Relaxed structures from a DFT study of the 180° domain wall on (10-10) in wurtzite Zn0.833Be0.167O

They can include metastable forms and reference structures, such as a clean host or a free molecule. Learned potentials proposed many of the starting structures, and made any amorphous part.

The alloy with the wall at one place (Be18O108Zn90), relaxed in r2SCAN+rVV10:
216
Lattice="10.1268 0 0 0 9.3859 0 -0.1186 1.5204 24.4589" pbc="T T T"
O 2.682 5.376 0.729
O 7.815 5.357 0.708
Zn 9.865 5.417 0.883
O 7.812 2.066 1.027
O 2.947 2.233 0.992
Zn 4.964 2.188 0.975
Zn 9.842 2.167 0.981
Zn 4.73 5.4 0.973
Zn 4.948 8.546 0.96
O 2.975 8.551 0.984
Be 9.772 8.587 0.968
O 8.055 8.743 1.138
O 0.177 7.163 1.635
O 0.297 0.487 1.721
Zn 2.159 6.978 1.724
Zn 7.392 6.979 1.727
O 0.293 3.822 1.807
Zn 7.343 3.798 1.821
O 5.71 0.65 1.917
Zn 2.23 0.683 1.899
Be 7.373 0.728 1.884
Zn 2.276 3.822 1.86
O 5.377 3.841 1.886
O 5.439 6.938 1.889
O 7.826 0.868 3.547
Zn 9.838 6.994 3.543
Zn 9.795 0.706 3.577
O 2.833 6.923 3.576
O 7.875 6.95 3.637
Zn 4.831 0.704 3.692
O 7.879 3.599 3.744
Zn 4.775 3.724 3.743
Zn 9.843 3.739 3.674
Zn 4.793 7 3.732
O 2.875 0.863 3.761
O 2.806 3.63 3.776
O 0.616 2.195 4.45
Be 2.277 2.221 4.514
Be 7.304 2.209 4.473
Zn 7.314 5.314 4.544
O 0.315 5.397 4.459
O 0.413 8.54 4.457
Zn 7.227 8.6 4.499
O 5.676 2.213 4.584
Zn 2.274 5.354 4.594
O 5.362 5.363 4.595
Zn 2.368 8.528 4.622
O 5.26 8.554 4.87
O 2.849 2.203 6.093
O 7.86 2.151 6.093
Zn 9.838 2.227 6.197
Zn 9.922 5.441 6.345
O 7.978 8.525 6.298
Zn 9.899 8.496 6.275
Zn 4.822 2.082 6.36
O 7.967 5.395 6.4
Zn 4.75 5.457 6.445
O 2.791 5.57 6.497
O 3.04 8.302 6.49
Be 4.734 8.461 6.503
Zn 2.335 3.771 7.141
O 0.627 7 7.125
Zn 2.337 0.627 7.165
O 0.321 0.703 7.177
Zn 7.363 3.728 7.163
O 0.316 3.781 7.166
O 5.334 3.764 7.199
Be 2.3 6.973 7.233
O 5.368 7.133 7.175
Zn 7.28 0.648 7.261
Zn 7.354 6.997 7.271
O 5.244 9.841 7.406
O 2.424 6.982 8.917
Zn 0.241 0.653 9.099
O 2.218 0.652 9.104
O 2.389 3.707 9.106
Zn 5.399 3.701 9.136
Zn 0.348 3.763 9.102
O 7.42 3.776 9.142
Zn 0.376 7.021 9.054
Zn 5.392 7.025 9.115
Be 5.504 9.931 9.115
O 7.419 7.107 9.232
O 7.226 9.817 9.26
O 4.972 1.945 9.842
Zn 2.903 5.386 9.906
O 9.916 5.41 9.932
O 4.875 8.687 9.927
Zn 2.998 2.123 10.04
O 4.882 5.368 9.966
Zn 7.954 5.427 10.049
Be 7.923 8.431 10.029
Zn 2.938 8.516 10.015
O 9.599 8.487 9.975
Zn 7.874 2.11 10.065
O 9.829 2.231 10.053
O 7.473 8.3 11.708
Zn 5.339 2.126 11.794
Zn 0.465 2.208 11.844
Zn 0.293 5.422 11.814
O 2.253 5.401 11.754
Zn 5.532 5.398 11.811
Zn 0.32 8.498 11.766
Zn 5.509 8.524 11.766
O 2.43 2.043 11.944
O 7.291 2.187 11.94
O 2.296 8.657 11.896
O 7.48 5.57 11.999
O 4.831 3.796 12.644
Zn 2.871 3.82 12.725
O 9.922 3.796 12.745
Zn 2.874 6.968 12.748
O 4.809 6.962 12.678
Be 7.998 6.999 12.69
O 9.653 6.973 12.716
Be 2.896 10.016 12.717
O 4.574 9.974 12.726
O 9.841 10.058 12.722
Zn 7.958 3.817 12.8
Zn 7.924 9.912 12.769
O 2.337 10.022 14.291
O 7.454 7.16 14.383
Zn 5.318 3.857 14.541
Zn 0.296 6.925 14.522
Zn 5.484 6.93 14.5
Zn 0.373 10.014 14.537
Zn 5.389 9.978 14.514
Zn 0.432 3.839 14.591
O 7.282 3.819 14.649
O 2.393 3.999 14.627
O 2.259 6.727 14.593
O 7.357 9.826 14.661
Zn 2.864 2.222 15.367
O 4.821 2.206 15.415
O 9.881 2.234 15.446
Be 2.867 5.395 15.409
O 4.564 5.438 15.423
Zn 7.893 5.521 15.414
Zn 2.842 8.438 15.373
Be 7.971 8.48 15.386
O 9.609 8.488 15.381
Zn 7.921 2.145 15.468
O 9.812 5.364 15.494
O 4.773 8.428 15.502
O 2.302 5.408 16.983
O 2.196 2.202 17.198
Zn 5.365 5.448 17.227
Zn 0.091 8.454 17.234
O 2.055 8.481 17.155
O 7.537 8.458 17.183
Zn 0.247 2.239 17.332
Zn 5.47 2.209 17.252
Zn 0.342 5.412 17.316
O 7.336 5.59 17.302
Zn 5.589 8.455 17.271
O 7.435 2.048 17.379
Zn 2.898 6.956 18.048
Zn 2.783 3.84 18.072
O 4.745 3.813 18.073
Zn 7.96 3.865 18.115
Be 7.873 6.974 18.098
Zn 2.832 9.992 18.105
O 4.758 10.008 18.086
Be 7.967 10.007 18.112
O 9.517 6.901 18.189
O 9.591 10.045 18.157
O 4.828 6.973 18.329
O 9.93 3.837 18.372
O 7.153 6.944 19.668
O 7.401 10.001 19.681
Be 5.441 6.94 19.845
Be 0.341 3.837 19.949
O 7.281 3.831 19.939
O 2.037 3.883 19.915
Zn 5.356 3.88 19.911
Zn 0.245 6.911 19.945
O 2.174 6.941 19.851
Zn 5.436 10.006 19.893
Zn 0.293 10.071 19.925
O 2.247 9.978 19.97
O 4.735 2.232 20.747
Zn 8.019 2.209 20.681
O 9.978 2.433 20.728
O 9.889 5.177 20.731
O 4.86 5.604 20.688
O 4.941 8.286 20.71
Zn 2.77 2.282 20.768
Zn 2.88 5.421 20.826
Zn 7.927 5.458 20.774
Zn 7.848 8.422 20.791
Zn 2.955 8.397 20.878
O 9.803 8.515 20.911
O 7.383 2.175 22.548
Zn 5.416 2.225 22.563
Zn 0.343 5.378 22.599
Zn 5.402 5.475 22.587
Zn 5.429 8.367 22.623
Zn 0.267 2.216 22.66
O 2.242 2.239 22.651
O 2.304 5.567 22.722
O 7.362 5.58 22.693
O 2.296 8.275 22.754
O 7.385 8.296 22.753
Zn 0.331 8.496 22.763
O 9.595 6.897 23.409
O 4.875 3.833 23.477
Zn 7.795 3.84 23.505
O 9.804 3.828 23.523
Zn 2.833 3.87 23.517
Be 2.851 6.912 23.521
O 4.5 6.92 23.493
Be 7.952 6.905 23.483
Zn 2.835 9.996 23.502
O 4.867 10.008 23.472
Zn 7.859 10.006 23.609
O 9.877 10.069 23.77

The alloy with the wall at one place (Be18O108Zn90), relaxed in r2SCAN+rVV10:
216
Lattice="10.1268 0 0 0 9.3859 0 -0.1186 1.5204 24.4589" pbc="T T T"
O 2.684 5.374 0.732
O 7.826 5.356 0.732
Zn 9.872 5.415 0.904
O 2.955 2.233 0.994
Zn 4.974 2.187 0.97
Zn 9.852 2.166 1.005
Zn 4.735 5.4 0.969
Zn 4.955 8.55 0.953
O 2.982 8.554 0.985
Be 9.777 8.589 0.985
O 7.825 2.068 1.052
O 8.065 8.745 1.154
O 0.304 0.484 1.747
Zn 2.162 6.981 1.716
Zn 7.398 6.982 1.734
O 0.181 7.165 1.656
O 0.3 3.822 1.834
Zn 7.352 3.799 1.839
Zn 2.239 0.685 1.898
O 5.719 0.65 1.913
Be 7.382 0.728 1.895
Zn 2.28 3.82 1.859
O 5.386 3.84 1.878
O 5.445 6.939 1.879
Zn 9.798 0.695 3.598
O 7.832 0.866 3.555
O 2.834 6.923 3.568
O 7.877 6.948 3.644
Zn 9.838 7 3.559
Zn 4.835 0.705 3.677
Zn 4.775 3.721 3.724
Zn 9.849 3.732 3.7
Zn 4.795 6.997 3.713
O 2.878 0.863 3.766
O 2.807 3.621 3.777
O 7.888 3.597 3.76
O 0.614 2.184 4.479
Be 2.275 2.215 4.528
Be 7.319 2.204 4.481
O 0.314 5.401 4.477
O 0.4 8.533 4.512
Zn 7.254 8.599 4.514
O 5.686 2.215 4.567
Zn 7.324 5.313 4.555
Zn 2.274 5.35 4.576
O 5.367 5.359 4.575
Zn 2.358 8.529 4.609
O 5.272 8.553 4.843
O 7.874 2.131 6.101
O 2.831 2.207 6.104
Zn 9.853 2.17 6.231
Zn 4.797 2.11 6.309
O 8.01 8.529 6.311
Zn 9.943 8.489 6.348
Zn 4.725 5.436 6.405
O 7.967 5.405 6.411
Zn 9.927 5.456 6.353
Be 4.714 8.455 6.428
O 2.767 5.552 6.479
O 3.026 8.287 6.46
O 5.344 7.134 7.125
Zn 2.397 0.617 7.228
Zn 7.327 3.724 7.151
O 0.294 3.771 7.18
Zn 2.256 3.765 7.161
O 5.364 3.762 7.184
O 5.213 0.463 7.347
Zn 7.194 0.629 7.255
O 0.435 0.693 7.277
O 0.632 6.974 7.261
Be 2.313 6.953 7.256
Zn 7.268 7.006 7.253
O 2.808 6.946 8.848
O 3.155 0.609 9.049
Be 4.81 0.583 9.007
Zn 9.758 0.63 9.039
O 2.817 3.722 9.037
Zn 4.775 3.709 9.034
Zn 9.811 3.757 9.019
Zn 4.765 7.043 8.983
Zn 9.795 6.982 8.984
O 7.839 3.76 9.065
O 7.814 7.149 9.139
O 7.817 9.841 9.153
O 5.283 1.977 9.809
Zn 2.176 5.379 9.836
O 5.367 5.385 9.828
O 5.521 8.657 9.828
O 0.335 2.195 9.938
O 0.211 5.378 9.946
Be 7.22 8.488 9.923
Zn 2.284 2.102 9.979
Zn 7.229 2.138 9.977
Zn 7.324 5.437 9.971
O 0.363 8.487 9.965
Zn 2.285 8.494 9.954
O 7.729 8.311 11.591
Zn 4.68 2.143 11.711
O 2.851 5.398 11.68
Zn 4.8 5.395 11.689
Zn 9.714 8.465 11.742
Zn 4.785 8.551 11.664
O 7.935 2.248 11.805
Zn 9.905 2.23 11.798
Zn 9.753 5.409 11.815
O 2.721 2.029 11.916
O 7.779 5.587 11.907
O 2.825 8.68 11.866
O 5.546 6.97 12.536
Be 7.206 7.001 12.536
O 5.293 3.763 12.59
O 0.478 9.991 12.57
Be 2.174 10.021 12.637
Zn 7.366 9.961 12.593
O 0.309 3.838 12.7
Zn 2.33 3.805 12.669
Zn 7.314 3.855 12.704
O 0.322 6.965 12.684
Zn 2.3 6.979 12.657
O 5.416 10.054 12.676
O 7.474 7.153 14.279
O 2.371 10.02 14.299
Zn 5.407 6.928 14.478
Zn 0.356 10.023 14.519
Zn 0.412 3.84 14.643
Zn 5.248 3.833 14.555
O 2.438 4 14.635
O 2.386 6.726 14.61
Zn 0.389 6.874 14.615
O 7.485 9.848 14.573
Zn 5.434 9.986 14.597
O 7.279 3.829 14.664
Be 8.09 8.459 14.972
O 9.632 8.46 15.317
Zn 2.859 2.217 15.363
O 9.886 2.216 15.44
Be 2.91 5.391 15.413
O 4.602 5.436 15.433
Zn 7.877 5.545 15.404
Zn 2.87 8.458 15.378
O 4.822 2.195 15.451
Zn 7.921 2.158 15.482
O 9.799 5.357 15.53
O 4.818 8.425 15.52
O 2.31 5.409 16.984
O 2.015 8.482 17.136
O 2.187 2.207 17.197
Zn 0.02 8.465 17.227
Zn 0.239 2.236 17.349
Zn 5.474 2.209 17.296
Zn 5.385 5.46 17.256
O 7.346 5.624 17.306
Zn 5.616 8.457 17.318
O 7.433 2.05 17.392
Zn 0.35 5.416 17.357
O 7.522 8.496 17.475
Zn 2.885 6.972 18.046
Zn 2.785 3.84 18.073
O 4.746 3.824 18.082
Zn 7.952 3.88 18.12
Zn 2.802 9.984 18.102
O 4.73 10.008 18.098
O 9.525 6.902 18.211
Be 7.864 7.018 18.171
Be 7.948 9.966 18.177
O 9.591 10.056 18.182
O 9.924 3.836 18.384
O 4.813 6.972 18.35
O 7.145 6.923 19.737
O 7.397 10.04 19.761
O 7.281 3.843 19.948
O 2.036 3.886 19.916
Zn 5.355 3.888 19.924
O 2.172 6.947 19.855
Be 5.434 6.937 19.871
Zn 5.43 10.01 19.902
Zn 0.287 10.075 19.948
Be 0.343 3.84 19.963
Zn 0.246 6.922 19.968
O 2.241 9.98 19.976
Zn 8.027 2.24 20.717
O 9.897 5.18 20.748
O 4.849 5.603 20.706
O 4.935 8.29 20.723
O 4.729 2.24 20.753
Zn 2.766 2.285 20.77
O 9.986 2.443 20.75
Zn 2.873 5.425 20.828
Zn 7.936 5.451 20.81
Zn 7.837 8.431 20.817
Zn 2.953 8.401 20.884
O 9.795 8.52 20.934
Zn 5.422 2.23 22.562
O 7.387 2.191 22.583
Zn 0.346 5.381 22.617
Zn 5.407 5.478 22.595
Zn 5.434 8.37 22.63
Zn 0.273 2.221 22.68
O 2.246 2.242 22.656
O 2.305 5.57 22.728
O 7.365 5.582 22.726
O 2.295 8.277 22.761
O 7.386 8.299 22.786
Zn 0.331 8.499 22.78
O 9.601 6.899 23.431
O 4.876 3.835 23.479
Zn 7.803 3.849 23.536
O 9.815 3.833 23.549
Zn 2.839 3.873 23.517
Be 2.852 6.914 23.523
O 4.5 6.924 23.495
Be 7.956 6.909 23.509
Zn 2.84 9.999 23.5
O 4.869 10.014 23.47
Zn 7.865 10.012 23.623
O 9.884 10.074 23.79

The alloy with the wall at one place (Be18O108Zn90), relaxed in r2SCAN+rVV10:
216
Lattice="10.1268 0 0 0 9.3859 0 -0.1186 1.5204 24.4589" pbc="T T T"
O 2.705 5.374 0.736
O 7.842 5.356 0.731
Zn 9.886 5.415 0.909
O 2.975 2.233 1.001
Zn 4.993 2.187 0.971
Zn 9.866 2.167 1.009
Zn 4.752 5.4 0.973
Zn 4.97 8.548 0.958
O 2.998 8.554 0.988
Be 9.792 8.589 0.986
O 7.838 2.068 1.054
O 8.078 8.745 1.155
O 0.316 0.484 1.75
Zn 2.174 6.98 1.713
Zn 7.409 6.983 1.731
O 0.193 7.166 1.659
O 0.311 3.823 1.839
Zn 7.363 3.8 1.837
O 5.729 0.649 1.919
Zn 2.25 0.685 1.897
Be 7.392 0.728 1.896
Zn 2.292 3.82 1.86
O 5.398 3.84 1.884
O 5.456 6.939 1.887
Zn 9.797 0.695 3.595
O 7.832 0.866 3.558
O 2.831 6.923 3.571
O 7.876 6.949 3.644
Zn 9.836 6.999 3.557
Zn 4.832 0.704 3.677
Zn 4.773 3.722 3.724
Zn 9.846 3.733 3.699
Zn 4.792 6.997 3.716
O 2.876 0.865 3.77
O 2.805 3.622 3.782
O 7.885 3.596 3.762
O 0.608 2.184 4.478
Be 2.269 2.216 4.53
Be 7.312 2.203 4.482
Zn 7.316 5.314 4.55
O 0.306 5.402 4.48
O 0.394 8.534 4.51
Zn 7.245 8.599 4.509
O 5.679 2.214 4.572
Zn 2.265 5.351 4.576
O 5.36 5.359 4.58
Zn 2.351 8.53 4.608
O 5.262 8.553 4.848
O 7.856 2.131 6.103
O 2.814 2.208 6.109
Zn 9.835 2.169 6.221
Zn 4.777 2.113 6.309
O 7.99 8.53 6.311
Zn 9.923 8.49 6.339
Zn 4.702 5.438 6.404
O 7.949 5.406 6.41
Zn 9.909 5.457 6.353
Be 4.692 8.455 6.432
O 2.745 5.553 6.483
O 3.006 8.287 6.463
Zn 7.302 3.725 7.142
O 5.319 7.134 7.133
Zn 2.376 0.617 7.229
Zn 7.162 0.629 7.248
O 0.269 3.768 7.175
Zn 2.23 3.766 7.162
O 5.338 3.766 7.191
Zn 7.243 7.007 7.247
O 0.414 0.694 7.269
O 0.606 6.978 7.26
Be 2.286 6.954 7.259
O 5.182 0.465 7.352
O 2.772 6.948 8.851
Be 4.772 0.584 9.013
Zn 9.714 0.628 9.015
O 2.777 3.721 9.042
Zn 4.733 3.714 9.035
Zn 9.774 3.749 9.008
Zn 4.727 7.04 8.985
Zn 9.757 6.993 8.975
O 3.118 0.608 9.057
O 7.802 3.764 9.058
O 7.775 7.146 9.137
O 7.776 9.839 9.147
O 5.244 1.983 9.811
Zn 2.15 5.382 9.849
O 5.477 8.656 9.833
O 0.287 2.182 9.935
O 0.18 5.379 9.909
O 5.304 5.386 9.861
Be 7.178 8.486 9.926
Zn 2.239 2.101 9.982
Zn 7.193 2.14 9.966
Zn 7.263 5.435 9.958
O 0.321 8.5 9.965
Zn 2.247 8.491 9.964
O 7.671 8.317 11.578
Zn 4.62 2.168 11.698
O 2.784 5.406 11.704
Zn 4.739 5.411 11.728
Zn 9.665 5.395 11.743
Zn 4.726 8.527 11.66
Zn 9.665 8.503 11.731
O 7.876 2.248 11.8
Zn 9.851 2.187 11.788
O 2.66 2.041 11.92
O 7.697 5.572 11.892
O 2.76 8.658 11.877
Be 7.147 6.987 12.542
O 0.233 3.834 12.647
O 5.221 3.766 12.649
O 0.223 6.95 12.648
O 5.491 6.982 12.612
Zn 7.238 9.972 12.568
Zn 2.194 3.816 12.688
Zn 7.182 3.843 12.723
Zn 2.152 6.968 12.703
O 0.466 9.991 12.662
Be 2.155 10.019 12.668
O 5.327 10.056 12.672
O 7.676 7.147 14.194
O 2.699 10.022 14.265
Zn 4.707 6.919 14.444
Zn 9.645 6.909 14.449
Zn 9.754 10.012 14.439
Zn 9.805 3.849 14.508
O 7.777 9.836 14.469
Zn 4.665 10.029 14.497
Zn 4.633 3.834 14.559
O 7.845 3.825 14.566
O 2.66 4.008 14.603
O 2.755 6.732 14.57
Be 7.114 8.474 14.885
Zn 2.16 2.234 15.291
O 0.404 5.427 15.341
Zn 7.322 5.539 15.342
Zn 2.137 8.441 15.302
O 5.586 8.468 15.304
Zn 7.347 2.124 15.416
O 0.138 2.211 15.399
O 5.317 2.225 15.377
Be 2.116 5.396 15.363
O 5.363 5.395 15.407
O 0.167 8.444 15.365
O 2.332 5.417 17.001
O 2.236 2.208 17.232
O 2.14 8.477 17.231
Zn 5.442 2.219 17.327
Zn 0.317 5.427 17.316
O 7.49 5.608 17.311
Zn 0.082 8.475 17.29
Zn 5.688 8.452 17.296
O 7.473 2.038 17.383
Zn 0.23 2.236 17.357
Zn 5.467 5.436 17.351
O 7.604 8.492 17.5
O 4.76 3.825 18.12
Zn 7.995 3.842 18.11
Zn 2.793 3.857 18.067
Zn 2.959 6.943 18.051
Zn 2.864 10.004 18.126
O 4.793 9.977 18.076
O 9.593 6.902 18.235
Be 7.944 7.016 18.177
Be 7.995 9.961 18.18
O 9.635 10.066 18.213
O 4.893 6.984 18.342
O 9.968 3.849 18.376
O 7.199 6.917 19.743
O 7.439 10.04 19.768
O 7.323 3.837 19.943
O 2.075 3.889 19.927
O 2.241 6.937 19.869
Be 5.497 6.943 19.879
Zn 5.479 10 19.896
Be 0.388 3.846 19.966
Zn 5.4 3.877 19.958
Zn 0.32 6.915 19.984
O 2.296 9.984 20.003
Zn 0.346 10.078 19.97
Zn 8.069 2.237 20.721
O 4.899 5.605 20.707
O 4.985 8.288 20.726
O 4.77 2.223 20.755
Zn 2.806 2.294 20.781
O 10.025 2.449 20.753
O 9.939 5.179 20.755
Zn 2.922 5.416 20.842
Zn 7.982 5.444 20.808
Zn 7.888 8.429 20.815
Zn 3.001 8.398 20.892
O 9.845 8.515 20.939
Zn 5.453 2.223 22.57
O 7.417 2.191 22.584
Zn 0.378 5.38 22.625
Zn 5.443 5.48 22.603
Zn 5.469 8.368 22.635
Zn 0.304 2.223 22.685
O 2.276 2.243 22.666
O 2.337 5.569 22.737
O 7.399 5.58 22.725
O 2.327 8.275 22.768
O 7.421 8.297 22.785
Zn 0.363 8.498 22.789
O 9.629 6.897 23.437
O 4.903 3.833 23.48
Zn 7.83 3.848 23.537
Zn 2.865 3.873 23.525
Be 2.88 6.913 23.527
O 4.53 6.924 23.5
Be 7.986 6.907 23.507
Zn 2.867 9.997 23.501
O 4.897 10.009 23.477
O 9.842 3.832 23.556
Zn 7.892 10.011 23.622
O 9.909 10.075 23.794
